Relaxed crystal structures

MgZnPtO4 (Imma), relaxed in r2SCAN:
{"group": "Imma", "cell": {"a": 5.913, "b": 6.125, "c": 8.488}, "sites": [["Mg", "4c", 0.25, 0.25, 0.25], ["Zn", "4e", 0, 0.25, 0.6479], ["Pt", "4a", 0, 0, 0], ["O", "8h", 0, 0.0215, 0.2384], ["O", "8i", 0.2263, 0.25, 0.0025]]}

MgZnPtO4 (P4122), relaxed in r2SCAN:
{"group": "P4_122", "cell": {"a": 6.005, "c": 8.519}, "sites": [["Mg", "4a", 0, 0.2391, 0], ["Pt", "4b", 0.5, 0.2434, 0], ["Zn", "4c", 0.2499, 0.2499, 0.375], ["O", "8d", 0.9852, 0.7441, 0.2583], ["O", "8d", 0.5225, 0.2522, 0.2372]]}
